Relaxed structures: Fe6CN2

In Fe6CN2 at 15 GPa, every C atom was replaced by B or Si. Each began in the structure of Fe6CN2, and the atoms and the lattice relaxed at 15 GPa within its symmetry.

Fe6CN2 (P-31m), at 15 GPa, spin-polarized, relaxed in SOGGA (VASP):
{"group": "P-31m", "cell": {"a": 4.545, "c": 4.281}, "sites": [["C", "1a", 0, 0, 0], ["Fe", "6k", 0, 0.339, 0.2452], ["N", "2d", "1/3", "2/3", 0.5]]}

Fe6CN2 (P-31m), at 15 GPa, spin-polarized, relaxed in r2SCAN (GPAW) (doubtful):
{"group": "P-31m", "cell": {"a": 4.781, "c": 4.227}, "sites": [["C", "1a", 0, 0, 0], ["Fe", "6k", 0, 0.3381, 0.235], ["N", "2d", "1/3", "2/3", 0.5]]}

Fe6BN2 (P-31m), at 15 GPa, spin-polarized, relaxed in PBEsol (Quantum ESPRESSO):
{"group": "P-31m", "cell": {"a": 4.652, "c": 4.21}, "sites": [["B", "1a", 0, 0, 0], ["Fe", "6k", 0, 0.3488, 0.2465], ["N", "2d", "1/3", "2/3", 0.5]]}

Fe6BN2 (P-31m), at 15 GPa, spin-polarized, relaxed in SOGGA (VASP):
{"group": "P-31m", "cell": {"a": 4.608, "c": 4.259}, "sites": [["B", "1a", 0, 0, 0], ["Fe", "6k", 0, 0.3516, 0.2439], ["N", "2d", "1/3", "2/3", 0.5]]}

Fe6BN2 (P-31m), at 15 GPa, spin-polarized, relaxed in r2SCAN (GPAW) (doubtful):
{"group": "P-31m", "cell": {"a": 4.835, "c": 4.251}, "sites": [["B", "1a", 0, 0, 0], ["Fe", "6k", 0, 0.3502, 0.2305], ["N", "2d", "1/3", "2/3", 0.5]]}

Fe6SiN2 (P-31m), at 15 GPa, spin-polarized, relaxed in PBEsol (Quantum ESPRESSO):
{"group": "P-31m", "cell": {"a": 4.844, "c": 4.321}, "sites": [["Fe", "6k", 0, 0.4028, 0.2397], ["N", "2d", "1/3", "2/3", 0.5], ["Si", "1a", 0, 0, 0]]}

Fe6SiN2 (P-31m), at 15 GPa, spin-polarized, relaxed in SOGGA (VASP):
{"group": "P-31m", "cell": {"a": 4.838, "c": 4.319}, "sites": [["Fe", "6k", 0, 0.4029, 0.2392], ["N", "2d", "1/3", "2/3", 0.5], ["Si", "1a", 0, 0, 0]]}

Fe6SiN2 (P-31m), at 15 GPa, spin-polarized, relaxed in r2SCAN (GPAW) (doubtful):
{"group": "P-31m", "cell": {"a": 4.983, "c": 4.311}, "sites": [["Fe", "6k", 0, 0.3985, 0.2333], ["N", "2d", "1/3", "2/3", 0.5], ["Si", "1a", 0, 0, 0]]}
